Relaxed structures from a DFT study of the C11b MoSi2(110) / 11.3 F atoms per nm² / C11b MoSi2(110) junction

They can include metastable forms and reference structures, such as a clean host or a free molecule. Learned potentials proposed many of the starting structures, and made any amorphous part.

The stack (F8Mo41Si82), relaxed in r2SCAN under constraints:
131
Lattice="9.0348 0 0 4.4962 7.8366 0 0 0 38" pbc="T T F"
Si 1.114 0.645 6.5
Si 5.632 0.645 6.5
Mo 3.383 1.959 6.5
Mo 7.9 1.959 6.5
Si 5.651 3.273 6.5
Si 10.169 3.273 6.5
Si 3.362 4.564 6.5
Si 7.88 4.564 6.5
Mo 5.631 5.877 6.5
Mo 10.148 5.877 6.5
Si 7.899 7.191 6.5
Si 12.417 7.191 6.5
Mo 0 0 8.764
Mo 4.517 0 8.764
Si 2.268 1.314 8.764
Si 6.786 1.314 8.764
Si 4.497 2.604 8.764
Si 9.014 2.604 8.764
Mo 2.248 3.918 8.764
Mo 6.765 3.918 8.764
Si 4.517 5.232 8.764
Si 9.034 5.232 8.764
Si 6.745 6.523 8.764
Si 11.262 6.523 8.764
Si 1.123 0.647 11.026
Si 5.64 0.645 11.036
Mo 3.388 1.956 11.026
Mo 7.901 1.955 11.017
Si 5.647 3.267 11.03
Si 10.164 3.27 11.023
Si 3.37 4.566 11.029
Si 7.878 4.562 11.048
Mo 5.63 5.878 11.017
Mo 10.149 5.875 11.009
Si 7.897 7.183 11.028
Si 12.414 7.189 11.024
Mo 0.007 0.001 13.262
Si 2.268 1.306 13.297
Si 6.788 1.324 13.324
Si 4.508 2.603 13.338
Si 9.007 2.599 13.305
Mo 6.769 3.921 13.272
Mo 11.283 3.921 13.263
Si 4.537 5.232 13.309
Si 9.032 5.223 13.296
Si 6.747 6.52 13.324
Si 11.279 6.524 13.287
Mo 9.025 7.824 13.277
Si 1.103 0.634 15.52
Si 5.62 0.634 15.537
Mo 3.366 1.94 15.451
Mo 7.912 1.961 15.502
Si 10.185 3.261 15.491
Si 3.399 4.534 15.476
Si 7.836 4.555 15.511
Mo 10.176 5.848 15.504
Mo 5.622 5.897 15.515
Si 12.418 7.202 15.528
Si 7.948 7.183 15.559
Si 5.636 3.257 15.86
F 5.4 3.124 17.495
F 7.988 2.157 17.908
Si 10.388 5.266 17.876
F 5.576 5.899 17.894
F 2.424 4.202 18.433
F 1.245 0.412 18.521
F 8.993 4.361 18.504
F 7.778 6.884 18.455
F 10.487 6.325 19.127
Si 6.286 6.828 19.088
Si 7.955 3.023 19.31
Mo 6.243 3.803 20.876
Si 1.679 1.159 21.503
Si 6.193 1.159 21.471
Si 10.77 3.757 21.534
Si 3.925 5.043 21.452
Si 8.429 5.071 21.534
Mo 6.189 6.364 21.529
Si 8.479 7.717 21.516
Si 12.989 7.702 21.468
Mo 8.488 2.439 21.59
Mo 3.994 2.463 21.581
Mo 10.709 6.365 21.562
Si 2.855 1.808 23.749
Si 7.333 1.799 23.74
Si 5.1 3.112 23.672
Si 5.073 5.7 23.724
Si 9.608 5.723 23.736
Si 7.323 7.024 23.745
Si 11.843 7.015 23.721
Mo 0.584 0.486 23.77
Mo 5.09 0.474 23.793
Si 9.609 3.097 23.762
Mo 2.812 4.419 23.797
Mo 7.333 4.408 23.754
Si 1.692 1.134 26.007
Si 6.211 1.137 26.013
Mo 3.96 2.448 26.028
Mo 8.473 2.447 26.035
Si 6.22 3.759 25.997
Si 10.739 3.759 26.016
Si 3.946 5.053 26.011
Si 8.455 5.051 25.994
Mo 6.205 6.362 26.035
Mo 10.725 6.366 26.037
Si 8.469 7.674 26.012
Si 12.986 7.675 26.004
Mo 0.576 0.485 28.278
Mo 5.093 0.485 28.278
Si 2.844 1.798 28.278
Si 7.362 1.798 28.278
Si 5.073 3.089 28.278
Si 9.59 3.089 28.278
Mo 2.824 4.403 28.278
Mo 7.341 4.403 28.278
Si 5.092 5.717 28.278
Si 9.61 5.717 28.278
Si 7.321 7.007 28.278
Si 11.838 7.007 28.278
Si 1.69 1.13 30.542
Si 6.207 1.13 30.542
Mo 3.958 2.444 30.542
Mo 8.476 2.444 30.542
Si 6.227 3.758 30.542
Si 10.744 3.758 30.542
Si 3.938 5.048 30.542
Si 8.455 5.048 30.542
Mo 6.206 6.362 30.542
Mo 10.724 6.362 30.542
Si 8.475 7.676 30.542
Si 12.992 7.676 30.542

The stack (F8Mo41Si82), relaxed in r2SCAN under constraints:
131
Lattice="9.0348 0 0 4.4962 7.8366 0 0 0 38" pbc="T T F"
Si 1.114 0.645 6.5
Si 5.632 0.645 6.5
Mo 3.383 1.959 6.5
Mo 7.9 1.959 6.5
Si 5.651 3.273 6.5
Si 10.169 3.273 6.5
Si 3.362 4.564 6.5
Si 7.88 4.564 6.5
Mo 5.631 5.877 6.5
Mo 10.148 5.877 6.5
Si 7.899 7.191 6.5
Si 12.417 7.191 6.5
Mo 0 0 8.764
Mo 4.517 0 8.764
Si 2.268 1.314 8.764
Si 6.786 1.314 8.764
Si 4.497 2.604 8.764
Si 9.014 2.604 8.764
Mo 2.248 3.918 8.764
Mo 6.765 3.918 8.764
Si 4.517 5.232 8.764
Si 9.034 5.232 8.764
Si 6.745 6.523 8.764
Si 11.262 6.523 8.764
Si 1.125 0.65 11.031
Si 5.637 0.646 11.033
Mo 3.384 1.958 11.022
Mo 7.901 1.959 11.02
Si 5.643 3.266 11.03
Si 10.166 3.27 11.032
Si 3.367 4.565 11.032
Si 7.885 4.565 11.025
Mo 5.632 5.876 11.02
Mo 10.15 5.877 11.015
Si 7.897 7.188 11.032
Si 12.414 7.188 11.026
Mo 0.008 0.003 13.257
Mo 4.519 0.002 13.284
Si 2.278 1.315 13.325
Si 6.792 1.314 13.31
Si 4.498 2.601 13.331
Si 9.015 2.601 13.314
Mo 2.253 3.912 13.282
Mo 6.765 3.914 13.263
Si 4.524 5.233 13.306
Si 9.028 5.224 13.281
Si 6.747 6.522 13.314
Si 11.275 6.525 13.308
Si 1.098 0.63 15.539
Si 5.627 0.632 15.548
Mo 3.381 1.954 15.527
Mo 7.902 1.963 15.464
Si 3.363 4.556 15.536
Si 7.878 4.561 15.523
Mo 5.637 5.876 15.459
Mo 10.185 5.884 15.485
Si 12.449 7.207 15.542
Si 5.679 3.286 15.56
Si 10.179 3.289 15.554
Si 7.935 7.182 15.563
Si 10.689 6.094 17.921
F 3.266 1.981 18.089
F 1.256 0.582 18.456
F 7.688 4.784 18.536
F 12.076 5.447 18.492
F 8 7.444 18.601
F 10.784 7.567 18.577
F 9.657 3.307 18.836
Si 2.678 0.876 19.177
Si 9.128 4.899 19.258
F 7.891 1.71 19.707
Mo 9.37 2.529 20.864
Si 4.898 2.536 21.637
Si 7.126 6.45 21.648
Si 9.366 7.724 21.636
Mo 2.56 1.234 21.663
Mo 7.17 1.24 21.709
Si 2.559 3.817 21.651
Si 7.079 3.851 21.746
Mo 9.332 5.088 21.732
Si 11.657 6.468 21.672
Si 4.851 7.717 21.72
Mo 4.843 5.135 21.77
Si 8.269 1.88 23.803
Si 1.475 0.579 23.909
Si 6.001 0.573 23.904
Si 3.724 1.868 23.885
Mo 10.506 3.175 23.92
Si 3.731 4.486 23.906
Si 8.248 4.475 23.921
Si 5.964 5.783 23.91
Si 10.495 5.794 23.912
Mo 8.231 7.104 23.916
Mo 5.975 3.166 23.955
Mo 12.74 7.094 23.957
Mo 2.601 1.214 26.195
Mo 7.118 1.216 26.191
Si 4.861 2.524 26.182
Si 9.381 2.525 26.158
Si 2.579 3.819 26.153
Si 7.104 3.815 26.177
Mo 4.85 5.135 26.192
Mo 9.363 5.136 26.194
Si 7.114 6.447 26.173
Si 11.628 6.446 26.185
Si 4.83 7.749 26.177
Si 9.349 7.742 26.168
Si 1.487 0.57 28.442
Si 6.004 0.57 28.442
Si 3.716 1.86 28.442
Si 8.233 1.86 28.442
Mo 5.984 3.174 28.442
Mo 10.501 3.174 28.442
Si 3.735 4.488 28.442
Si 8.253 4.488 28.442
Si 5.964 5.779 28.442
Si 10.481 5.779 28.442
Mo 8.232 7.092 28.442
Mo 12.75 7.092 28.442
Mo 2.601 1.215 30.706
Mo 7.119 1.215 30.706
Si 4.87 2.529 30.706
Si 9.387 2.529 30.706
Si 2.581 3.819 30.706
Si 7.098 3.819 30.706
Mo 4.849 5.133 30.706
Mo 9.367 5.133 30.706
Si 7.118 6.447 30.706
Si 11.635 6.447 30.706
Si 4.829 7.738 30.706
Si 9.346 7.738 30.706

The stack (F8Mo41Si82), relaxed in r2SCAN under constraints:
131
Lattice="9.0348 0 0 4.4962 7.8366 0 0 0 38" pbc="T T F"
Si 1.114 0.645 6.5
Si 5.632 0.645 6.5
Mo 3.383 1.959 6.5
Mo 7.9 1.959 6.5
Si 5.651 3.273 6.5
Si 10.169 3.273 6.5
Si 3.362 4.564 6.5
Si 7.88 4.564 6.5
Mo 5.631 5.877 6.5
Mo 10.148 5.877 6.5
Si 7.899 7.191 6.5
Si 12.417 7.191 6.5
Mo 0 0 8.764
Mo 4.517 0 8.764
Si 2.268 1.314 8.764
Si 6.786 1.314 8.764
Si 4.497 2.604 8.764
Si 9.014 2.604 8.764
Mo 2.248 3.918 8.764
Mo 6.765 3.918 8.764
Si 4.517 5.232 8.764
Si 9.034 5.232 8.764
Si 6.745 6.523 8.764
Si 11.262 6.523 8.764
Si 1.121 0.645 11.029
Si 5.635 0.644 11.03
Mo 3.383 1.954 11.028
Mo 7.901 1.954 11.029
Si 5.644 3.265 11.022
Si 10.168 3.267 11.026
Si 3.367 4.562 11.025
Si 7.883 4.563 11.016
Mo 5.63 5.877 11.03
Mo 10.15 5.875 11.027
Si 7.897 7.188 11.03
Si 12.414 7.187 11.022
Mo 4.516 0.001 13.299
Si 2.275 1.309 13.323
Si 6.786 1.307 13.321
Si 4.491 2.594 13.315
Si 9.007 2.595 13.3
Mo 2.256 3.907 13.288
Mo 6.758 3.908 13.263
Si 4.519 5.23 13.312
Si 9.032 5.223 13.29
Si 6.743 6.517 13.311
Si 11.275 6.523 13.292
Mo 4.499 7.834 13.292
Si 1.088 0.608 15.534
Mo 7.907 1.975 15.497
Si 5.687 3.274 15.49
Si 10.182 3.263 15.501
Si 3.329 4.585 15.546
Si 7.87 4.56 15.483
Mo 10.123 5.84 15.508
Mo 5.636 5.863 15.493
Si 5.638 0.578 15.581
Mo 3.397 1.968 15.638
Si 7.93 7.187 15.553
Si 12.421 7.195 15.579
F 3.455 2.038 17.571
F 8.034 2.337 17.845
Si 9.876 5.256 17.887
F 5.709 5.548 17.89
F 10.156 3.761 18.391
F 6.616 0.559 18.532
F 8.181 5.266 18.52
F 7.059 7.446 18.552
Si 7.276 1.854 19.246
Si 6.599 6.043 19.186
F 10.472 6.003 19.21
Mo 6.052 3.172 20.928
Si 3.77 4.442 21.434
Si 12.858 7.083 21.448
Si 6.02 0.536 21.535
Si 1.498 0.556 21.481
Si 10.623 3.155 21.502
Si 8.316 4.389 21.533
Mo 6.086 5.754 21.522
Mo 8.296 1.803 21.56
Mo 3.836 1.861 21.59
Mo 10.563 5.768 21.576
Si 8.33 7.101 21.552
Si 7.199 1.194 23.732
Si 4.954 2.504 23.685
Si 9.449 2.486 23.742
Si 4.93 5.082 23.733
Si 9.457 5.111 23.742
Si 11.697 6.403 23.728
Si 2.699 1.196 23.759
Mo 2.663 3.802 23.787
Mo 7.188 3.809 23.772
Si 7.176 6.412 23.753
Mo 4.933 7.706 23.764
Mo 9.436 7.705 23.811
Si 1.542 0.523 26.009
Si 6.064 0.528 26.02
Mo 3.809 1.839 26.033
Mo 8.326 1.833 26.038
Si 6.072 3.149 26.004
Si 10.589 3.147 26.015
Si 3.796 4.442 26.013
Si 8.307 4.438 25.998
Mo 6.054 5.753 26.04
Mo 10.577 5.754 26.04
Si 8.318 7.063 26.023
Si 12.838 7.065 26.008
Si 2.695 1.187 28.283
Si 7.212 1.187 28.283
Si 4.923 2.478 28.283
Si 9.44 2.478 28.283
Mo 2.674 3.791 28.283
Mo 7.192 3.791 28.283
Si 4.943 5.105 28.283
Si 9.46 5.105 28.283
Si 7.171 6.396 28.283
Si 11.689 6.396 28.283
Mo 4.922 7.71 28.283
Mo 9.44 7.71 28.283
Si 1.54 0.518 30.547
Si 6.058 0.518 30.547
Mo 3.809 1.832 30.547
Mo 8.326 1.832 30.547
Si 6.077 3.146 30.547
Si 10.595 3.146 30.547
Si 3.788 4.437 30.547
Si 8.306 4.437 30.547
Mo 6.057 5.751 30.547
Mo 10.574 5.751 30.547
Si 8.325 7.064 30.547
Si 12.843 7.064 30.547

The stack (F8Mo41Si82), relaxed in r2SCAN under constraints:
131
Lattice="9.0348 0 0 4.4962 7.8366 0 0 0 38" pbc="T T F"
Si 1.114 0.645 6.5
Si 5.632 0.645 6.5
Mo 3.383 1.959 6.5
Mo 7.9 1.959 6.5
Si 5.651 3.273 6.5
Si 10.169 3.273 6.5
Si 3.362 4.564 6.5
Si 7.88 4.564 6.5
Mo 5.631 5.877 6.5
Mo 10.148 5.877 6.5
Si 7.899 7.191 6.5
Si 12.417 7.191 6.5
Mo 0 0 8.764
Mo 4.517 0 8.764
Si 2.268 1.314 8.764
Si 6.786 1.314 8.764
Si 4.497 2.604 8.764
Si 9.014 2.604 8.764
Mo 2.248 3.918 8.764
Mo 6.765 3.918 8.764
Si 4.517 5.232 8.764
Si 9.034 5.232 8.764
Si 6.745 6.523 8.764
Si 11.262 6.523 8.764
Si 5.632 0.648 11.026
Si 1.119 0.656 11.033
Mo 3.378 1.965 11.025
Mo 7.902 1.962 11.01
Si 5.641 3.268 11.03
Si 10.169 3.275 11.034
Si 7.885 4.561 11.024
Mo 5.631 5.878 11.023
Mo 10.151 5.874 11.012
Si 7.893 7.189 11.025
Si 12.414 7.192 11.025
Si 3.362 4.566 11.052
Mo 4.514 0.002 13.26
Mo 9.031 0.007 13.267
Si 2.262 1.318 13.334
Si 6.782 1.312 13.276
Si 4.49 2.602 13.33
Si 9.055 2.626 13.295
Mo 6.755 3.905 13.263
Mo 11.274 3.906 13.319
Si 4.506 5.225 13.322
Si 9.019 5.214 13.285
Si 6.742 6.526 13.299
Si 11.279 6.534 13.285
Mo 10.125 5.899 15.449
Si 5.631 0.629 15.492
Mo 3.378 1.942 15.54
Mo 7.944 1.987 15.479
Si 5.686 3.294 15.538
Si 7.892 4.574 15.505
Mo 5.637 5.876 15.451
Si 7.893 7.182 15.513
Si 12.442 7.205 15.546
Si 1.125 0.657 15.555
Si 3.313 4.56 15.593
Mo 10.171 3.258 16.37
Si 10.042 5.832 17.835
Si 7.666 1.695 17.864
F 3.852 1.72 17.957
F 9.379 4.348 18.297
F 6.651 0.547 18.39
Si 2.535 2.554 18.554
F 8.998 1.313 18.712
F 11.42 5.742 18.666
F 7.094 2.865 18.893
F 9.147 6.693 18.916
F 4.911 6.576 19.175
Mo 2.512 2.699 21.141
Mo 4.769 6.611 21.126
Si 2.549 0.133 21.19
Si 7.055 0.116 21.222
Si 4.756 1.39 21.18
Si 9.248 1.389 21.201
Si 4.796 3.999 21.179
Si 9.317 4.014 21.177
Si 7.01 5.269 21.233
Si 11.5 5.295 21.195
Mo 7.026 2.705 21.262
Mo 9.264 6.626 21.253
Mo 3.632 0.752 23.435
Si 1.391 2.058 23.425
Si 5.907 2.058 23.428
Si 3.621 3.348 23.413
Si 8.135 3.345 23.428
Mo 10.408 4.654 23.441
Si 3.644 5.976 23.419
Si 8.156 5.977 23.428
Si 5.86 7.263 23.408
Si 10.383 7.266 23.426
Mo 8.159 0.732 23.461
Mo 5.881 4.669 23.451
Si 2.519 0.096 25.699
Si 7.039 0.093 25.706
Si 4.754 1.391 25.704
Si 9.276 1.389 25.706
Mo 2.504 2.702 25.704
Mo 7.02 2.702 25.702
Si 4.766 4.014 25.705
Si 9.288 4.013 25.704
Si 7.003 5.31 25.703
Si 11.523 5.307 25.7
Mo 4.752 6.619 25.706
Mo 9.269 6.621 25.7
Mo 3.638 0.743 27.965
Mo 8.155 0.743 27.965
Si 1.389 2.057 27.965
Si 5.906 2.057 27.965
Si 3.617 3.347 27.965
Si 8.135 3.347 27.965
Mo 5.886 4.661 27.965
Mo 10.403 4.661 27.965
Si 3.637 5.975 27.965
Si 8.154 5.975 27.965
Si 5.865 7.266 27.965
Si 10.383 7.266 27.965
Si 2.524 0.098 30.229
Si 7.041 0.098 30.229
Si 4.752 1.388 30.229
Si 9.269 1.388 30.229
Mo 2.503 2.702 30.229
Mo 7.021 2.702 30.229
Si 4.772 4.016 30.229
Si 9.289 4.016 30.229
Si 7 5.307 30.229
Si 11.518 5.307 30.229
Mo 4.751 6.62 30.229
Mo 9.269 6.62 30.229

The stack (F8Mo41Si82), relaxed in r2SCAN under constraints:
131
Lattice="9.0348 0 0 4.4962 7.8366 0 0 0 38" pbc="T T F"
Si 1.114 0.645 6.5
Si 5.632 0.645 6.5
Mo 3.383 1.959 6.5
Mo 7.9 1.959 6.5
Si 5.651 3.273 6.5
Si 10.169 3.273 6.5
Si 3.362 4.564 6.5
Si 7.88 4.564 6.5
Mo 5.631 5.877 6.5
Mo 10.148 5.877 6.5
Si 7.899 7.191 6.5
Si 12.417 7.191 6.5
Mo 0 0 8.764
Mo 4.517 0 8.764
Si 2.268 1.314 8.764
Si 6.786 1.314 8.764
Si 4.497 2.604 8.764
Si 9.014 2.604 8.764
Mo 2.248 3.918 8.764
Mo 6.765 3.918 8.764
Si 4.517 5.232 8.764
Si 9.034 5.232 8.764
Si 6.745 6.523 8.764
Si 11.262 6.523 8.764
Si 1.114 0.644 11.024
Si 5.632 0.649 11.027
Mo 3.38 1.96 11.017
Mo 7.902 1.957 11.017
Si 5.65 3.272 11.031
Si 10.164 3.274 11.027
Si 3.369 4.565 11.031
Si 7.889 4.567 11.037
Mo 5.631 5.879 11.016
Mo 10.152 5.878 11.02
Si 7.896 7.187 11.032
Si 12.417 7.19 11.036
Si 2.251 1.305 13.282
Si 6.775 1.311 13.306
Si 4.51 2.611 13.294
Si 9.027 2.608 13.294
Mo 6.775 3.919 13.261
Mo 11.284 3.929 13.284
Si 4.521 5.231 13.327
Si 9.03 5.229 13.349
Si 6.753 6.524 13.289
Si 11.25 6.518 13.287
Mo 4.495 7.831 13.293
Mo 9.009 7.83 13.278
Mo 3.376 1.952 15.475
Mo 7.897 1.967 15.483
Si 10.147 3.287 15.55
Si 3.348 4.458 15.527
Mo 5.579 5.873 15.526
Mo 10.162 5.886 15.541
Si 7.889 7.167 15.545
Si 12.257 7.281 15.474
Si 1.125 0.669 15.625
Si 5.559 0.661 15.577
Si 5.704 3.247 15.569
Si 7.805 4.557 15.604
Mo 4.008 5.963 17.416
Si 8.267 0.651 17.511
Si 3.605 2.307 17.88
F 10.141 5.85 17.93
F 3.569 3.917 18.403
F 8.181 4.452 18.446
F 8.005 6.916 18.459
F 4.995 1.909 18.599
F 7.901 1.131 19.075
F 2.579 1.77 19.065
Si 8.93 5.738 19.078
F 4.858 6.008 19.28
Si 4.958 0.423 21.402
Mo 2.709 1.743 21.412
Mo 7.247 1.762 21.399
Si 5.001 3.05 21.424
Si 9.508 3.128 21.351
Si 7.238 4.348 21.427
Si 2.658 4.354 21.409
Mo 4.992 5.622 21.368
Si 7.257 6.983 21.405
Mo 9.476 5.681 21.477
Si 11.702 6.967 21.511
Si 1.581 1.082 23.55
Si 6.129 1.102 23.6
Si 3.82 2.379 23.607
Si 8.37 2.353 23.567
Si 3.86 5.01 23.598
Si 8.347 5.004 23.641
Si 6.06 6.327 23.578
Mo 6.093 3.695 23.663
Mo 10.615 3.708 23.659
Si 10.608 6.313 23.682
Mo 8.354 7.617 23.665
Mo 12.849 7.598 23.695
Si 0.456 0.43 25.895
Si 4.971 0.431 25.896
Mo 2.71 1.738 25.905
Mo 7.233 1.746 25.914
Si 4.976 3.049 25.888
Si 9.493 3.047 25.88
Si 2.702 4.347 25.893
Si 7.217 4.345 25.894
Mo 4.97 5.652 25.917
Mo 9.478 5.656 25.929
Si 7.223 6.968 25.882
Si 11.757 6.974 25.881
Si 1.603 1.094 28.16
Si 6.12 1.094 28.16
Si 3.831 2.385 28.16
Si 8.349 2.385 28.16
Mo 6.1 3.699 28.16
Mo 10.617 3.699 28.16
Si 3.851 5.013 28.16
Si 8.368 5.013 28.16
Si 6.079 6.303 28.16
Si 10.597 6.303 28.16
Mo 8.348 7.617 28.16
Mo 12.865 7.617 28.16
Si 0.448 0.426 30.424
Si 4.966 0.426 30.424
Mo 2.717 1.74 30.424
Mo 7.234 1.74 30.424
Si 4.985 3.054 30.424
Si 9.503 3.054 30.424
Si 2.696 4.344 30.424
Si 7.214 4.344 30.424
Mo 4.965 5.658 30.424
Mo 9.482 5.658 30.424
Si 7.233 6.972 30.424
Si 11.751 6.972 30.424

The stack (F8Mo42Si84), relaxed in r2SCAN under constraints:
134
Lattice="9.0348 0 0 4.4962 7.8366 0 0 0 38" pbc="T T F"
Si 1.114 0.645 6.5
Si 5.632 0.645 6.5
Mo 3.383 1.959 6.5
Mo 7.9 1.959 6.5
Si 5.651 3.273 6.5
Si 10.169 3.273 6.5
Si 3.362 4.564 6.5
Si 7.88 4.564 6.5
Mo 5.631 5.877 6.5
Mo 10.148 5.877 6.5
Si 7.899 7.191 6.5
Si 12.417 7.191 6.5
Mo 0 0 8.764
Mo 4.517 0 8.764
Si 2.268 1.314 8.764
Si 6.786 1.314 8.764
Si 4.497 2.604 8.764
Si 9.014 2.604 8.764
Mo 2.248 3.918 8.764
Mo 6.765 3.918 8.764
Si 4.517 5.232 8.764
Si 9.034 5.232 8.764
Si 6.745 6.523 8.764
Si 11.262 6.523 8.764
Si 1.122 0.644 11.03
Si 5.637 0.645 11.036
Mo 3.384 1.957 11.007
Mo 7.9 1.96 11.014
Si 5.647 3.27 11.034
Si 10.167 3.267 11.035
Si 3.367 4.56 11.041
Si 7.885 4.565 11.035
Mo 5.634 5.872 11.008
Mo 10.151 5.872 11.009
Si 7.895 7.184 11.034
Si 12.416 7.185 11.031
Si 2.264 1.305 13.292
Si 6.796 1.309 13.3
Si 4.516 2.607 13.316
Si 9.023 2.6 13.318
Mo 2.249 3.918 13.278
Mo 6.765 3.92 13.279
Si 4.522 5.236 13.308
Si 9.024 5.223 13.295
Si 6.755 6.522 13.327
Si 11.27 6.523 13.306
Mo 4.506 7.831 13.251
Mo 9.016 7.831 13.258
Si 1.152 0.619 15.53
Si 5.654 0.601 15.514
Mo 3.422 1.922 15.461
Mo 7.91 1.944 15.467
Si 3.365 4.583 15.531
Mo 5.615 5.919 15.549
Mo 10.178 5.876 15.481
Si 12.408 7.211 15.532
Si 5.711 3.23 15.589
Si 10.166 3.248 15.576
Si 7.892 4.547 15.555
Si 7.941 7.178 15.595
Si 11.263 5.333 17.645
Mo 4.351 3.991 17.723
Si 3.858 1.46 17.79
F 7.966 1.469 18.066
Si 5.707 6.071 18.08
F 5.159 0.767 18.458
F 2.694 0.681 18.606
F 6.432 3.287 18.617
F 8.957 3.605 18.625
F 7.212 5.926 18.667
F 10.666 6.017 19.026
Si 7.847 2.605 19.234
F 5.1 7.147 19.171
Si 3.02 3.304 19.468
Mo 5.234 3.898 20.68
Si 3.091 0.014 21.605
Si 5.284 1.309 21.613
Si 7.463 5.154 21.561
Mo 5.264 6.486 21.63
Si 0.781 1.272 21.665
Mo 3.051 2.624 21.727
Mo 7.57 2.554 21.656
Si 9.819 3.926 21.662
Si 3.068 5.229 21.688
Mo 9.818 6.505 21.686
Si 12.053 7.829 21.65
Si 8.687 5.858 23.837
Si 6.406 7.133 23.823
Mo 4.169 0.629 23.891
Mo 8.691 0.63 23.892
Si 1.912 1.932 23.912
Si 6.423 1.951 23.859
Si 8.677 3.236 23.87
Si 4.201 3.26 23.853
Mo 6.439 4.548 23.887
Mo 10.948 4.545 23.903
Si 4.196 5.853 23.858
Si 10.918 7.153 23.858
Si 0.775 1.27 26.141
Si 5.294 1.278 26.13
Si 5.314 3.897 26.135
Si 9.826 3.899 26.139
Si 3.031 5.19 26.134
Si 7.543 5.191 26.106
Mo 5.29 6.504 26.143
Mo 9.809 6.507 26.145
Si 7.554 7.813 26.129
Si 12.07 7.816 26.136
Mo 3.046 2.586 26.154
Mo 7.561 2.584 26.151
Mo 4.179 0.625 28.399
Mo 8.696 0.625 28.399
Si 1.93 1.938 28.399
Si 6.447 1.938 28.399
Si 4.159 3.229 28.399
Si 8.676 3.229 28.399
Mo 6.427 4.543 28.399
Mo 10.944 4.543 28.399
Si 4.178 5.857 28.399
Si 8.696 5.857 28.399
Si 6.407 7.147 28.399
Si 10.924 7.147 28.399
Si 0.776 1.27 30.663
Si 5.293 1.27 30.663
Mo 3.044 2.584 30.663
Mo 7.562 2.584 30.663
Si 5.313 3.897 30.663
Si 9.83 3.897 30.663
Si 3.024 5.188 30.663
Si 7.541 5.188 30.663
Mo 5.292 6.502 30.663
Mo 9.81 6.502 30.663
Si 7.561 7.816 30.663
Si 12.078 7.816 30.663

The stack (F8Mo39Si78), relaxed in r2SCAN under constraints:
125
Lattice="9.0348 0 0 4.4962 7.8366 0 0 0 38" pbc="T T F"
Si 1.114 0.645 6.5
Si 5.632 0.645 6.5
Mo 3.383 1.959 6.5
Mo 7.9 1.959 6.5
Si 5.651 3.273 6.5
Si 10.169 3.273 6.5
Si 3.362 4.564 6.5
Si 7.88 4.564 6.5
Mo 5.631 5.877 6.5
Mo 10.148 5.877 6.5
Si 7.899 7.191 6.5
Si 12.417 7.191 6.5
Mo 0 0 8.764
Mo 4.517 0 8.764
Si 2.268 1.314 8.764
Si 6.786 1.314 8.764
Si 4.497 2.604 8.764
Si 9.014 2.604 8.764
Mo 2.248 3.918 8.764
Mo 6.765 3.918 8.764
Si 4.517 5.232 8.764
Si 9.034 5.232 8.764
Si 6.745 6.523 8.764
Si 11.262 6.523 8.764
Si 1.119 0.654 11.024
Si 5.636 0.65 11.026
Mo 3.382 1.962 11.026
Mo 7.9 1.961 11.021
Si 5.646 3.27 11.023
Si 10.163 3.272 11.028
Si 3.365 4.568 11.024
Si 7.886 4.567 11.023
Mo 5.629 5.881 11.027
Mo 10.148 5.879 11.025
Si 7.895 7.192 11.023
Si 12.408 7.192 11.024
Mo 4.517 0.004 13.281
Mo 9.027 0.016 13.27
Si 2.27 1.32 13.315
Si 6.789 1.323 13.312
Si 4.491 2.605 13.31
Si 9.009 2.608 13.314
Mo 6.77 3.914 13.263
Mo 11.283 3.921 13.287
Si 4.516 5.238 13.3
Si 9.037 5.238 13.311
Si 6.74 6.526 13.295
Si 11.258 6.525 13.312
Mo 5.627 5.881 15.449
Si 1.089 0.623 15.523
Si 5.62 0.638 15.518
Mo 3.383 1.953 15.538
Mo 7.89 1.98 15.541
Si 5.651 3.314 15.516
Si 10.191 3.287 15.529
Si 3.357 4.555 15.544
Si 7.839 4.588 15.516
Mo 10.146 5.889 15.528
Si 7.904 7.186 15.522
Si 12.446 7.203 15.522
F 7.775 2.182 17.627
F 3.424 1.794 17.662
F 10.197 5.874 17.68
F 5.634 3.531 18.169
F 8.895 0.271 18.503
F 7.635 5.151 18.532
F 5.205 5.942 18.722
F 6.723 7.766 19.082
Si 5.24 7.265 19.638
Mo 3.383 1.812 19.748
Mo 7.907 1.788 19.706
Si 5.619 2.949 19.7
Si 10.216 3.086 19.742
Mo 10.224 5.674 19.719
Si 5.651 0.462 19.806
Si 3.256 4.331 19.804
Si 8.088 4.264 19.814
Si 11.351 6.371 21.823
Si 2.295 1.121 21.896
Si 6.831 1.119 21.897
Si 9.065 2.424 21.902
Mo 6.774 3.776 21.928
Si 4.554 5.074 21.857
Si 9.06 5.123 21.917
Si 4.507 2.438 21.961
Mo 2.257 3.743 22.007
Si 6.797 6.352 22.004
Mo 4.566 7.67 21.973
Mo 9.063 7.674 21.997
Si 1.153 0.488 24.175
Si 5.666 0.478 24.169
Mo 3.41 1.794 24.231
Mo 7.923 1.802 24.202
Si 5.673 3.107 24.203
Si 10.186 3.101 24.201
Si 3.398 4.412 24.176
Si 7.913 4.404 24.182
Mo 5.66 5.709 24.209
Mo 10.178 5.713 24.224
Si 7.927 7.03 24.216
Si 12.432 7.015 24.181
Si 2.293 1.151 26.46
Si 6.811 1.151 26.46
Si 4.522 2.442 26.46
Si 9.039 2.442 26.46
Mo 2.273 3.756 26.46
Mo 6.79 3.756 26.46
Si 4.541 5.069 26.46
Si 9.059 5.069 26.46
Si 6.77 6.36 26.46
Si 11.287 6.36 26.46
Mo 4.521 7.674 26.46
Mo 9.038 7.674 26.46
Si 1.139 0.483 28.724
Si 5.656 0.483 28.724
Mo 3.408 1.796 28.724
Mo 7.925 1.796 28.724
Si 5.676 3.11 28.724
Si 10.193 3.11 28.724
Si 3.387 4.401 28.724
Si 7.905 4.401 28.724
Mo 5.656 5.715 28.724
Mo 10.173 5.715 28.724
Si 7.924 7.028 28.724
Si 12.442 7.028 28.724
